Relaxed structures: Pm-3m CuAu3(100) on Fm-3m CaS(100)

1 cell of CuAu3(100) on 1 of CaS(100), with [001] along [011]; the film is strained by +0.5% and +0.5% in the plane and −0.5% along its normal. The learned potential PET-MAD placed the film on the substrate, for up to three pairs of terminations. DFT then relaxed up to 6 Å on each side of the interface, with the rest of the substrate held and the rest of the film rigid, and the same atoms of each slab alone.

The interface (9 Au, 7 Ca, 3 Cu and 7 S atoms), relaxed in r2SCAN+rVV10:
26
Lattice="4.0193 0 0 0 4.0193 0 0 0 43.2" pbc="T T F"
S 2.013 2.008 6.844
Ca 0.003 4.017 6.925
Ca 2.012 2.009 9.684
S 0.001 4.019 9.719
Ca 0 0 12.541
S 2.01 2.01 12.541
S 0 0 15.383
Ca 2.01 2.01 15.383
Ca 0 0 18.225
S 2.01 2.01 18.225
Ca 2.012 2.001 21.047
S 0.003 4.012 21.062
Ca 0.025 0.016 23.896
S 2.034 2.021 23.86
Au 1.649 1.479 26.355
Cu 3.751 3.602 26.819
Au 3.744 1.592 28.491
Au 1.741 3.596 28.493
Au 1.753 1.607 30.47
Cu 3.755 3.606 30.475
Au 3.772 1.62 32.462
Au 1.763 3.628 32.461
Au 1.761 1.618 34.436
Cu 3.772 3.631 34.48
Au 3.772 1.618 36.399
Au 1.763 3.627 36.401

The strained slab of Pm-3m CuAu3(100) alone (9 Au and 3 Cu atoms), relaxed in r2SCAN+rVV10:
12
Lattice="4.0193 0 0 0 4.0193 0 0 0 23.04" pbc="T T F"
Au 1.767 1.612 6.574
Cu 3.776 3.623 6.781
Au 3.776 1.613 8.59
Au 1.766 3.622 8.59
Au 1.767 1.613 10.574
Cu 3.776 3.624 10.566
Au 3.777 1.614 12.559
Au 1.768 3.623 12.558
Au 1.766 1.612 14.533
Cu 3.777 3.625 14.576
Au 3.777 1.612 16.496
Au 1.768 3.621 16.498

The interface (9 Au, 7 Ca, 3 Cu and 7 S atoms), relaxed in r2SCAN+rVV10:
26
Lattice="4.0193 0 0 0 4.0193 0 0 0 43.2" pbc="T T F"
S 2.013 2.008 6.713
Ca 0.003 4.017 6.794
Ca 2.012 2.009 9.553
S 0.001 4.019 9.587
Ca 0 0 12.41
S 2.01 2.01 12.41
S 0 0 15.252
Ca 2.01 2.01 15.252
Ca 0 0 18.094
S 2.01 2.01 18.094
S 4.016 0.001 20.926
Ca 2.007 2.011 20.923
Ca 3.995 3.999 23.741
S 1.999 2.007 23.757
Au 3.475 1.409 26.545
Au 1.462 3.422 26.533
Cu 1.448 1.397 28.497
Au 3.469 3.417 28.505
Au 3.467 1.411 30.479
Au 1.463 3.418 30.478
Cu 1.46 1.414 32.477
Au 3.474 3.422 32.458
Au 3.474 1.411 34.463
Au 1.465 3.421 34.463
Cu 1.466 1.412 36.279
Au 3.474 3.419 36.501

The strained slab of Pm-3m CuAu3(100) alone (9 Au and 3 Cu atoms), relaxed in r2SCAN+rVV10:
12
Lattice="4.0193 0 0 0 4.0193 0 0 0 23.04" pbc="T T F"
Au 3.473 1.408 6.542
Au 1.463 3.418 6.544
Cu 1.461 1.412 8.466
Au 3.471 3.419 8.507
Au 3.471 1.41 10.48
Au 1.463 3.421 10.48
Cu 1.46 1.413 12.474
Au 3.474 3.42 12.455
Au 3.474 1.409 14.46
Au 1.465 3.42 14.46
Cu 1.466 1.411 16.276
Au 3.474 3.417 16.498
